Relaxed structures: amorphous SiO2/HfO2 with an oxide layer of 75% Gd and 25% Ta

Each slab has the added oxide between SiO2 below and HfO2 above. Learned potentials melted, quenched and relaxed it. DFT then relaxed only its middle, for up to 12 steps.

A slab (Gd6Hf24O110Si24Ta2), relaxed in r2SCAN:
166
Lattice="10.5 0 0 0 10.5 0 0 0 29" pbc="T T F"
O 4.05 3.231 5.018
O 6.595 4.036 5.09
O 1.349 4.02 5.27
O 7.47 6.649 5.281
O 6.12 1.372 5.427
O 5.039 7.69 5.436
O 3.249 5.728 5.5
Si 5.555 2.891 5.602
O 6.96 9.418 5.637
O 9.084 4.483 5.689
Si 2.902 4.169 5.75
Si 7.578 5.099 5.854
Si 6.583 7.89 5.917
O 8.576 0.774 6.109
Si 0.034 3.964 6.255
Si 3.808 7.034 6.264
Si 7.029 0.372 6.363
O 2.605 8.134 6.374
O 0.008 2.388 6.642
O 0.534 10.145 6.606
Si 9.966 0.881 6.919
O 5.448 2.96 7.209
O 2.979 3.756 7.341
Si 1.488 8.949 7.26
O 0.316 5.029 7.446
O 6.995 5.216 7.39
O 6.71 7.757 7.541
O 4.504 6.445 7.638
O 0.514 7.755 7.816
O 6.599 0.377 7.988
Si 6.077 6.374 8.108
Si 4.164 3.02 8.166
O 2.411 9.719 8.346
O 9.461 0.794 8.448
Si 0.559 6.25 8.457
O 3.743 1.508 8.574
Si 2.6 0.567 9.234
O 1.266 1.405 9.438
O 10.023 3.266 9.381
O 9.691 5.89 9.396
O 1.853 6.229 9.421
Si 6.613 0.064 9.547
O 4.899 3.617 9.523
Si 10.184 1.688 9.629
O 7.591 3.983 9.733
O 6.295 6.733 9.703
O 7.631 9.323 9.961
Si 9.156 4.476 10.072
O 5.33 9.387 10.067
O 6.481 1.494 10.242
Si 6.287 3.187 10.352
Si 6.568 8.153 10.441
O 3.093 0.096 10.703
O 3.361 7.883 10.817
Si 2.03 6.895 10.926
O 9.583 1.267 11.05
Si 3.951 9.329 11.146
O 0.723 7.863 11.196
O 9.383 4.467 11.661
O 6.237 3.493 11.905
O 2.245 5.748 12.008
O 6.505 7.894 12.016
Si 10.128 1.08 12.604
O 4.621 9.545 12.58
Si 0.476 8.494 12.703
O 10.318 9.97 12.726
O 0.902 2.021 12.841
Gd 7.98 3.674 13.143
Gd 1.761 3.997 13.187
Si 5.997 8.907 13.244
O 1.938 8.497 13.332
O 9.938 7.495 13.517
O 7.122 9.995 13.511
O 8.887 1.608 13.561
O 3.794 3.659 13.959
O 8.279 5.482 14.481
Si 9.736 6.231 14.511
O 0.456 5.169 14.55
O 5.443 8.092 14.553
O 6.736 2.572 14.793
Gd 3.005 7.627 14.925
Hf 7.758 0.615 15.095
Ta 5.038 3.319 15.268
O 5.754 0.238 15.666
O 9.75 0.318 15.784
O 7.8 9.107 16.015
O 5.475 4.925 16.137
O 9.692 6.841 16.062
O 1.294 8.65 16.132
O 2.784 5.819 16.283
Ta 5.799 9.094 16.441
O 4.133 2.342 16.504
O 3.883 8.61 16.703
Hf 9.83 8.892 16.715
Gd 7.59 5.731 16.754
O 8.002 1.405 17.2
Hf 10.004 1.819 17.26
O 1.294 2.872 17.3
Gd 0.751 5.588 17.349
O 9.4 4.082 17.47
O 5.878 7.13 17.5
Hf 4.179 5.966 17.78
O 0.33 0.01 18.035
Hf 2.19 8.873 17.981
O 3.154 0.291 18.073
Hf 2.979 2.349 18.146
O 8.288 7.601 18.212
O 0.331 7.871 18.242
O 6.127 9.692 18.187
O 7.005 4.329 18.462
O 3.919 4.104 18.61
O 2.748 7.04 18.6
Gd 7.365 0.742 19.203
O 9.728 2.012 19.303
O 5.094 1.867 19.459
Hf 8.841 4.126 19.476
O 10.324 5.562 19.486
Hf 6.358 7.743 19.497
O 5.233 5.951 19.717
Hf 5.626 3.939 19.843
Hf 9.504 7.489 19.802
Hf 4.069 0.139 19.877
Hf 0.495 0.459 20.051
O 2.241 1.908 20.091
O 2.255 9.638 20.129
O 4.971 8.985 20.173
O 7.415 2.71 20.299
O 7.861 5.973 20.267
O 7.682 9.118 20.263
O 10.239 9.268 20.356
O 3.778 0.567 21.862
O 9.027 0.568 21.855
O 3.775 4.064 21.863
O 9.025 4.065 21.858
O 3.773 7.562 21.857
O 9.023 7.563 21.851
O 1.242 7.565 22.046
O 6.493 7.563 22.045
O 1.248 0.567 22.056
O 6.495 0.563 22.053
O 1.245 4.064 22.057
O 6.494 4.062 22.055
Hf 2.362 2.316 22.347
Hf 7.611 2.313 22.34
Hf 2.359 5.816 22.34
Hf 7.609 5.814 22.334
Hf 2.359 9.313 22.338
Hf 7.609 9.313 22.332
Hf 5.024 0.561 23.447
Hf 10.273 0.563 23.443
Hf 5.023 4.062 23.448
Hf 10.27 4.064 23.446
Hf 5.022 7.561 23.441
Hf 10.27 7.564 23.438
O 3.725 2.317 23.826
O 8.973 2.316 23.818
O 3.723 5.817 23.818
O 8.972 5.819 23.814
O 3.725 9.312 23.813
O 8.974 9.315 23.808
O 0.916 2.315 23.87
O 6.168 2.311 23.867
O 0.915 5.817 23.864
O 6.167 5.815 23.862
O 0.917 9.311 23.863
O 6.168 9.309 23.863

A slab (Gd6Hf24O110Si24Ta2), relaxed in r2SCAN:
166
Lattice="10.5 0 0 0 10.5 0 0 0 29" pbc="T T F"
O 5.556 5.339 5.153
O 2.915 6.08 5.179
O 3.831 10.454 5.192
O 4.749 7.971 5.273
O 6.627 9.704 5.296
O 1.243 9.675 5.427
O 7.293 3.114 5.705
Si 4.431 6.442 5.658
O 9.223 9.119 5.695
Si 5.069 9.499 5.732
O 1.045 4.351 5.813
O 0.517 7.113 5.812
Si 2.395 0.167 5.99
O 1.891 1.73 6.045
O 9.864 2.401 6.116
Si 1.555 5.878 6.069
Si 6.113 4.17 6.151
Si 0.204 8.68 6.203
Si 7.862 9.688 6.373
Si 0.844 2.901 6.55
O 4.822 3.277 6.623
Si 8.362 2.306 6.682
O 8.015 0.734 6.861
O 4.457 6.346 7.272
O 5.171 9.845 7.331
O 6.718 4.893 7.49
O 2.683 10.059 7.477
O 7.599 8.615 7.588
O 1.917 5.953 7.65
O 0.293 8.938 7.81
Si 4.509 2.993 8.203
O 8.348 3.036 8.153
O 0.941 3.118 8.163
Si 3.371 5.82 8.335
Si 4.021 10.445 8.312
O 3.85 1.557 8.402
Si 7.117 3.914 8.733
O 3.652 4.265 8.752
O 5.846 2.993 9.082
Si 7.202 8.4 9.159
O 5.775 7.64 9.421
Si 0.316 9.34 9.386
Si 1.768 3.552 9.506
O 1.168 0.228 9.619
O 3.987 9.559 9.616
O 9.325 9.914 9.634
O 3.441 6.779 9.653
O 8.273 7.298 9.726
O 7.589 4.69 10.036
O 6.95 9.757 10.037
Si 4.386 8.065 10.121
O 1.298 4.792 10.296
O 2.349 2.345 10.361
O 0.794 8.168 10.353
Si 8.254 0.035 10.688
O 8.143 1.612 10.757
Si 8.129 6.073 10.771
Si 1.586 0.994 10.98
O 9.501 5.505 11.372
Gd 9.375 3.212 11.55
O 4.234 8.327 11.713
Gd 0.923 6.595 11.845
O 2.533 10.489 11.776
O 0.422 1.601 11.91
O 7.022 6.408 11.891
O 8.573 9.893 12.143
Si 3.178 9.242 12.586
O 9.454 7.483 13.056
O 2.094 8.203 13.167
Si 9.122 9.051 13.405
O 9.448 3.285 13.609
O 1.674 4.941 13.629
Ta 7.281 6.96 13.719
O 3.936 10.146 13.768
O 2.873 2.286 13.996
O 10.32 9.788 14.116
O 5.605 7.406 14.213
O 7.765 8.815 14.335
Gd 0.113 1.52 14.368
Si 2.342 3.805 14.626
Si 3.263 0.869 14.761
O 6.905 1.36 14.767
O 7.84 5.643 14.818
Gd 9.938 4.953 15.053
O 1.854 0.33 15.309
Gd 1.473 8.591 15.349
Gd 5.675 9.375 15.322
O 1.02 3.353 15.487
O 3.621 4.218 15.527
O 4.381 0.757 15.918
O 10.283 7.307 16.038
O 3.56 8.202 16.006
O 9.289 0.812 16.175
Ta 7.562 1.731 16.363
O 8.683 3.439 16.452
O 6.632 0.11 17.22
O 6.068 8.2 17.189
Hf 3.988 4.25 17.464
O 2.77 5.859 17.485
O 6.017 2.563 17.565
O 3.317 2.351 17.744
Hf 4.193 7.445 17.676
O 0.913 9.289 17.72
O 5.403 5.658 17.764
O 0.59 2.22 17.912
O 0.005 5.524 17.885
Hf 10.101 0.413 18.023
Hf 4.575 0.833 17.989
Hf 9.857 7.587 17.959
Hf 9.701 3.706 18.217
O 3.978 9.438 18.259
O 8.815 9.4 18.414
O 8.595 1.762 18.592
O 8.038 7.065 18.602
Hf 6.863 9.06 18.767
O 8.082 4.234 19.241
Hf 1.689 5.787 19.247
O 2.946 4.18 19.335
Hf 6.688 5.777 19.312
Hf 1.986 2.377 19.359
Hf 6.92 2.498 19.417
O 2.905 7.482 19.369
Hf 2.183 9.386 19.403
O 5.935 0.607 19.642
O 3.121 0.712 19.595
O 0.395 7.474 19.713
O 0.578 0.447 19.808
O 0.477 3.96 19.847
O 5.638 4.01 19.845
O 5.723 7.566 19.751
O 1.661 2.286 21.428
O 6.911 2.286 21.426
O 1.662 5.787 21.43
O 6.912 5.788 21.428
O 1.665 9.281 21.433
O 6.912 9.284 21.429
O 4.384 2.294 21.622
O 9.633 2.285 21.62
O 4.383 5.797 21.624
O 9.634 5.789 21.624
O 4.384 9.292 21.624
O 9.636 9.286 21.623
Hf 0.25 0.537 21.911
Hf 5.499 0.542 21.91
Hf 0.249 4.038 21.911
Hf 5.499 4.045 21.91
Hf 0.253 7.538 21.916
Hf 5.502 7.543 21.912
Hf 2.914 2.293 23.012
Hf 8.162 2.286 23.011
Hf 2.913 5.793 23.016
Hf 8.164 5.787 23.013
Hf 2.916 9.29 23.017
Hf 8.165 9.286 23.013
O 1.618 0.542 23.386
O 4.06 0.544 23.435
O 6.867 0.54 23.385
O 9.309 0.536 23.435
O 1.618 4.043 23.386
O 4.06 4.044 23.436
O 6.868 4.041 23.384
O 9.309 4.035 23.434
O 1.622 7.537 23.391
O 4.066 7.545 23.443
O 6.872 7.538 23.386
O 9.314 7.538 23.441

A slab (Gd6Hf24O110Si24Ta2), relaxed in r2SCAN:
166
Lattice="10.5 0 0 0 10.5 0 0 0 29" pbc="T T F"
O 7.792 6.409 5.262
O 9.318 0.576 5.376
O 6.5 4.325 5.415
O 5.131 6.697 5.37
O 0.735 9.336 5.4
O 4.4 3.028 5.452
O 9.634 3.344 5.546
O 1.735 3.892 5.637
O 7.236 1.981 5.701
O 2.828 7.731 5.659
Si 6.416 5.857 5.837
O 10.344 5.91 5.753
Si 8.843 1.992 6.036
Si 5.953 2.95 6.017
O 9.013 8.357 6.016
Si 9.833 9.723 6.112
Si 0.259 4.372 6.157
Si 9.035 6.769 6.218
Si 2.049 9.017 6.257
Si 3.193 3.701 6.365
O 2.794 10.474 6.365
Si 3.943 6.858 6.473
O 3.531 5.275 6.846
O 3.059 2.506 7.488
O 6.294 5.914 7.466
O 9.304 1.963 7.605
O 5.747 2.725 7.606
Si 2.815 0.906 7.717
O 4.352 7.884 7.709
O 1.593 8.544 7.74
O 9.842 10.011 7.712
O 0.318 4.396 7.784
O 8.743 6.346 7.79
Si 10.226 0.905 8.439
O 1.346 0.961 8.408
O 3.918 0.04 8.603
Si 7.461 5.685 8.568
O 7.516 4.09 8.885
Si 4.349 8.982 8.904
O 1.474 6.419 8.981
Si 6.258 3.077 9.095
Si 0.683 5.043 9.201
Si 1.736 7.973 9.236
O 5.818 8.912 9.518
O 6.655 1.743 9.941
O 7.043 6.508 9.875
O 3.188 8.373 9.885
O 9.801 0.918 9.981
O 5.128 3.874 9.988
O 1.719 4.062 9.979
O 9.984 5.32 10.295
O 0.673 8.597 10.273
Si 6.772 7.997 10.473
O 8.11 8.753 10.856
Si 2.244 4.587 11.418
Si 6.693 1.415 11.546
O 2.865 6.041 11.46
Si 9.79 0.875 11.582
Si 4.913 3.884 11.602
Si 0.389 8.562 11.849
O 3.354 3.503 11.95
Si 10.033 5.525 11.928
O 6.027 7.847 11.921
O 8.262 1.274 12.046
O 6.021 0.147 12.209
O 6.017 2.801 12.18
O 9.913 9.824 12.233
O 0.374 1.759 12.285
O 10.274 7.119 12.285
O 0.901 4.648 12.418
O 5.349 5.154 12.497
O 8.778 4.955 12.711
Gd 4.184 7.143 12.748
O 1.75 8.886 12.711
Gd 7.609 9.293 12.901
Gd 7.025 4.353 13.811
Gd 0.953 2.824 14.037
Si 2.219 8.818 14.281
O 3.799 9.157 14.334
O 6.958 2.25 14.485
O 2.07 7.205 14.571
O 7.077 7.913 14.685
O 2.745 2.111 14.813
O 4.648 6.633 14.893
O 8.937 10.26 15.11
O 9.64 2.346 15.378
O 0.33 4.633 15.367
O 1.356 9.592 15.405
O 9.884 7.475 15.506
O 5.336 4.015 15.606
Ta 7.93 1.306 15.689
Gd 4.541 1.794 15.696
O 8.14 4.962 15.824
O 6.39 0.215 16.013
Hf 1.051 6.328 15.995
Gd 5.207 8.753 16.029
Hf 7.971 6.948 16.074
Ta 4.699 5.544 16.389
Hf 10.113 9.302 16.404
O 2.724 5.171 16.499
Hf 9.621 3.844 16.764
O 6.173 6.72 17.005
O 8.281 8.56 17.347
O 3.98 10.421 17.305
O 8.014 2.352 17.357
O 3.715 7.771 17.505
O 0.942 7.887 17.517
O 0.804 2.959 17.746
O 3.971 2.514 17.753
O 10.254 5.592 17.796
O 0.572 10.499 17.789
Hf 2.387 9.414 17.999
Hf 2.607 3.946 18.24
O 4.487 5.134 18.382
O 6.211 0.12 19.042
O 8.806 0.078 19.224
Hf 4.385 1.161 19.18
Hf 0.652 1.504 19.227
Hf 0.539 6.813 19.239
Hf 7.644 8.98 19.208
Hf 7.62 1.69 19.3
O 2.177 5.599 19.298
Hf 4.079 6.86 19.276
O 2.503 0.282 19.43
O 9.428 2.613 19.737
O 5.807 7.962 19.702
O 2.332 8.084 19.701
O 5.832 2.562 19.768
O 2.276 2.727 19.8
O 9.361 7.91 19.757
O 0.599 1.456 21.387
O 4.096 1.457 21.386
O 7.597 1.458 21.388
O 0.599 6.708 21.378
O 4.099 6.709 21.378
O 7.6 6.709 21.38
O 0.599 3.983 21.576
O 4.096 3.983 21.573
O 7.597 3.985 21.576
O 0.598 9.235 21.576
O 4.104 9.236 21.575
O 7.602 9.238 21.573
Hf 2.347 2.866 21.869
Hf 5.846 2.869 21.866
Hf 9.347 2.868 21.867
Hf 2.351 8.12 21.859
Hf 5.852 8.12 21.859
Hf 9.349 8.12 21.862
Hf 0.599 0.203 22.97
Hf 4.101 0.204 22.969
Hf 7.601 0.204 22.97
Hf 0.6 5.456 22.964
Hf 4.098 5.456 22.962
Hf 7.599 5.457 22.964
O 2.346 1.497 23.344
O 5.844 1.501 23.342
O 9.351 1.499 23.342
O 2.347 6.749 23.331
O 9.351 6.75 23.336
O 5.849 6.752 23.334
O 2.349 4.307 23.393
O 5.846 4.311 23.388
O 9.348 4.309 23.391
O 2.352 9.554 23.389
O 5.854 9.557 23.391
O 9.347 9.555 23.394

A slab (Gd6Hf24O110Si24Ta2), relaxed in r2SCAN:
166
Lattice="10.5 0 0 0 10.5 0 0 0 29" pbc="T T F"
O 3.676 7.601 5.061
O 3.082 10.198 5.194
O 5.307 5.463 5.276
O 2.122 2.226 5.357
O 2.661 4.949 5.351
O 0.123 4.007 5.552
O 5.762 9.239 5.567
Si 3.829 6.07 5.658
Si 4.127 9.036 5.74
O 0.396 0.261 5.785
O 7.866 4.524 5.81
O 7.292 7.121 5.801
Si 1.979 0.696 5.933
O 8.884 2.026 5.91
Si 1.704 3.715 5.914
O 8.358 9.813 5.864
Si 9.169 3.607 6.235
Si 6.698 5.622 6.157
Si 7.172 8.71 6.233
Si 9.377 0.523 6.363
O 3.804 6.419 7.241
O 4.008 9.13 7.356
O 2.336 0.606 7.528
O 1.901 3.538 7.517
O 6.119 5.39 7.708
O 9.402 3.874 7.82
O 7.287 8.563 7.867
O 9.405 0.626 7.99
O 8.967 6.445 8.104
Si 4.685 5.792 8.432
Si 3.455 10.267 8.352
Si 9.754 5.168 8.725
O 0.86 5.498 8.777
Si 8.414 7.812 8.778
O 4.608 0.813 8.874
Si 1.977 4.263 8.938
O 3.571 4.702 9.115
O 9.413 8.981 9.321
Si 9.047 0.089 9.437
O 4.747 6.968 9.504
O 7.407 0.358 9.62
O 3.284 9.307 9.7
Si 5.888 0.97 9.935
O 1.275 3.213 9.975
O 9.099 4.955 10.155
O 7.56 7.475 10.152
O 6.159 2.537 10.316
O 10.137 0.851 10.371
Si 3.985 8.031 10.468
Si 0.532 2.103 10.994
O 2.78 7.382 11.334
O 5.454 0.323 11.388
Si 6.876 7.976 11.524
O 5.268 8.296 11.455
Si 8.985 4.322 11.602
O 9.752 2.92 11.684
Si 6.361 2.861 11.925
O 1.659 1.686 12.012
O 7.384 4.182 11.976
O 7.532 9.375 12.14
Si 6.559 0.13 12.604
O 7.28 1.617 12.602
O 9.728 5.384 12.617
O 7.128 6.826 12.619
O 5 3.078 12.698
Si 2.099 7.266 12.804
O 0.667 7.936 13.019
O 1.887 5.607 13.117
Gd 2.954 2.749 13.534
Si 0.453 5.029 13.64
O 0.64 3.458 13.886
O 3.19 7.681 13.928
Ta 7.254 5.589 14.069
O 5.982 10.341 14.078
O 8.331 4.029 14.334
O 10.082 0.567 14.683
O 5.595 5.38 14.711
Gd 9.961 8.739 14.66
O 2.628 0.989 14.831
Hf 9.542 2.479 14.785
Gd 3.946 9.656 14.886
O 0.164 5.667 15.107
O 7.899 6.798 15.324
O 3.43 3.884 15.427
Gd 3.653 6.105 15.524
O 1.321 9.163 15.754
O 8.094 9.352 15.981
Hf 1.142 0.634 16.122
O 7.94 2.139 16.097
O 4.705 8.087 16.169
Hf 6.866 0.371 16.349
O 4.98 0.737 16.312
O 0.204 2.574 16.384
Si 9.894 5.7 16.531
O 9.838 7.338 16.709
O 8.588 4.744 16.854
Gd 4.226 2.709 17.147
Hf 7.728 7.772 17.232
O 2.295 1.556 17.61
O 2.92 6.805 17.689
O 10.426 10.382 17.713
O 0.267 5.14 17.785
Ta 7.896 3.197 17.855
O 6.191 6.685 17.89
O 6.378 9.375 17.928
O 6.133 3.925 17.97
Gd 1.072 8.36 18.015
O 2.975 9.52 18.03
O 7.046 1.424 18.186
O 2.746 4.097 18.168
Hf 4.51 8.14 18.174
Hf 1.029 3.095 18.313
O 9.429 2.44 18.776
O 8.697 7.197 18.93
O 4.539 1.435 19.25
Hf 6.177 0.195 19.547
Hf 2.821 0.451 19.46
Hf 9.951 0.499 19.544
Hf 6.056 5.401 19.484
Hf 2.78 5.62 19.479
Hf 9.928 5.823 19.635
O 8.018 4.484 19.725
O 4.486 6.782 19.706
O 1.093 6.869 19.706
O 1.159 1.678 19.785
O 0.966 4.332 20.034
O 4.601 9.47 19.985
O 0.999 9.641 19.983
O 8.122 10.065 19.979
O 4.513 4.332 20.061
O 2.803 0.281 21.63
O 6.303 0.284 21.625
O 9.794 0.283 21.627
O 2.805 5.533 21.635
O 6.308 5.535 21.637
O 9.797 5.534 21.639
O 2.808 3.004 21.824
O 6.304 3.007 21.829
O 9.803 3.007 21.826
O 2.807 8.254 21.826
O 6.309 8.253 21.829
O 9.805 8.253 21.826
Hf 1.056 4.12 22.116
Hf 4.556 4.12 22.117
Hf 8.054 4.123 22.12
Hf 1.055 9.368 22.112
Hf 4.558 9.367 22.11
Hf 8.056 9.369 22.11
Hf 2.805 1.531 23.213
Hf 6.304 1.529 23.213
Hf 9.802 1.533 23.212
Hf 2.807 6.783 23.218
Hf 6.308 6.782 23.223
Hf 9.805 6.784 23.222
O 1.048 0.236 23.583
O 4.558 0.233 23.583
O 8.051 0.236 23.584
O 1.056 2.677 23.636
O 4.553 2.676 23.643
O 8.054 2.678 23.643
O 1.057 5.486 23.59
O 4.556 5.486 23.592
O 8.053 5.487 23.601
O 1.056 7.929 23.641
O 4.557 7.928 23.641
O 8.059 7.931 23.645

A slab (Gd6Hf24O110Si24Ta2), relaxed in r2SCAN:
166
Lattice="10.5 0 0 0 10.5 0 0 0 30" pbc="T T F"
O 2.317 4.683 5.446
O 4.77 3.497 5.639
O 10.159 4.002 5.608
O 4.715 6.122 5.716
O 7.372 3.883 5.998
Si 3.841 4.795 6.038
O 1.594 2.268 6.219
Si 1.159 3.825 6.234
O 6.919 7.622 6.25
O 6.469 1.469 6.471
Si 6.066 3.047 6.522
O 2.811 0.039 6.592
Si 8.874 3.632 6.56
O 8.157 9.908 6.593
Si 5.41 7.195 6.726
O 4.389 8.449 6.794
O 8.982 2.022 6.853
O 9.612 7.793 7.006
Si 7.846 0.887 7.149
Si 8.081 8.376 7.134
Si 2.26 1.358 7.368
Si 3.17 9.232 7.485
O 3.602 4.779 7.637
O 1.856 8.238 7.652
O 1.033 4.197 7.821
O 8.996 4.578 7.882
O 5.712 3.369 8.094
Si 0.318 7.854 8.127
O 3.384 2.216 8.181
O 5.585 6.609 8.241
O 1.217 0.791 8.471
Si 4.162 3.597 8.58
O 7.768 0.681 8.734
Si 10.361 4.846 8.735
O 7.567 8.204 8.693
O 0.245 6.421 8.901
O 3.718 9.927 8.861
O 10.392 9.069 9.104
Si 6.691 7.03 9.372
Si 0.48 10.487 9.682
O 10.279 3.804 9.942
O 7.678 5.883 9.979
O 3.868 4.081 10.124
O 9.82 0.975 10.204
Si 8.245 0.722 10.263
Si 4.004 10.27 10.401
O 6.021 7.792 10.633
O 5.626 10.342 10.728
O 3.603 1.181 11.006
O 8.023 9.776 10.973
O 1.244 10.117 11.065
O 7.522 1.901 11.185
O 3.508 9.012 11.32
Si 6.569 9.146 11.333
Si 0.087 3.931 11.521
Si 8.32 5.692 11.48
O 1.659 3.731 11.729
Si 3.22 4.239 11.66
O 9.909 5.42 11.709
O 7.562 4.399 12.107
Si 2.099 9.218 12.097
O 8.073 7.091 12.225
Gd 5.284 1.701 12.334
O 3.08 5.769 12.272
O 9.686 2.868 12.37
O 1.405 7.785 12.387
Si 8.06 2.885 12.473
O 4.195 3.427 12.63
O 6.428 9.133 12.94
Si 2.082 6.588 13.276
O 2.412 9.864 13.572
O 7.14 2.352 13.664
Ta 7.458 7.703 13.925
O 0.964 5.678 13.977
O 2.877 7.39 14.513
O 6.043 6.86 14.639
O 8.794 6.514 14.871
Si 2.702 9.032 14.988
O 9.617 3.566 15.074
O 8.001 8.974 15.202
Ta 10.29 5.183 15.483
O 4.168 9.265 15.634
O 1.448 9.241 15.983
O 8.272 1.039 16.055
Gd 9.75 10.039 16.245
Gd 6.294 10.369 16.294
Gd 7.727 3.103 16.351
Gd 4.678 6.962 16.38
O 1.237 4.975 16.677
Hf 8.023 6.963 16.862
O 5.948 1.866 16.971
O 6.371 5.45 16.97
O 9.181 5.339 17.116
O 6.329 8.262 17.093
O 9.572 8.104 17.333
O 10.132 0.164 18.41
O 2.046 6.709 18.644
Gd 1.003 8.698 18.587
O 7.401 10.324 18.646
O 2.221 0.073 18.725
O 10.191 3.208 18.655
O 2.209 3.259 18.746
O 7.48 3.363 18.655
Hf 0.997 4.883 18.688
O 4.81 6.873 18.656
O 4.968 10.31 18.665
O 4.973 3.457 18.828
O 7.484 6.89 18.883
Hf 6.022 1.673 18.992
Hf 6.099 5.115 19.041
Hf 6.082 8.634 19.147
Hf 0.908 1.626 19.169
O 9.925 5.341 19.985
O 9.852 8.586 20.124
Hf 8.774 10.389 20.132
Hf 8.793 3.368 20.181
Hf 3.383 6.854 20.226
Hf 3.52 10.349 20.23
Hf 3.547 3.414 20.277
O 4.599 1.6 20.441
Hf 8.804 6.924 20.369
O 9.907 1.577 20.539
O 4.634 5.209 20.513
O 4.611 8.58 20.503
O 7.398 1.645 20.61
O 2.106 5.067 20.638
O 2.135 8.609 20.639
O 7.422 5.052 20.691
O 7.381 8.679 20.731
O 2.125 1.633 20.771
O 3.278 3.371 22.345
O 8.529 3.368 22.348
O 3.274 6.878 22.343
O 8.526 6.867 22.347
O 3.28 10.369 22.341
O 8.531 10.363 22.349
O 0.753 3.371 22.537
O 6.005 3.369 22.542
O 0.749 6.872 22.537
O 6.001 6.87 22.539
O 0.754 10.37 22.536
O 6.006 10.369 22.541
Hf 1.871 1.62 22.826
Hf 7.121 1.619 22.834
Hf 1.867 5.123 22.827
Hf 7.117 5.121 22.833
Hf 1.87 8.621 22.825
Hf 7.119 8.619 22.832
Hf 4.533 3.369 23.929
Hf 9.785 3.368 23.93
Hf 4.53 6.871 23.927
Hf 9.783 6.869 23.929
Hf 4.533 10.368 23.926
Hf 9.788 10.366 23.928
O 0.434 1.618 24.349
O 3.242 1.622 24.298
O 8.494 1.621 24.304
O 3.238 5.125 24.298
O 8.492 5.121 24.303
O 3.241 8.626 24.299
O 8.492 8.618 24.305
O 5.682 1.619 24.355
O 0.432 5.12 24.352
O 5.679 5.12 24.355
O 0.434 8.62 24.352
O 5.681 8.617 24.355
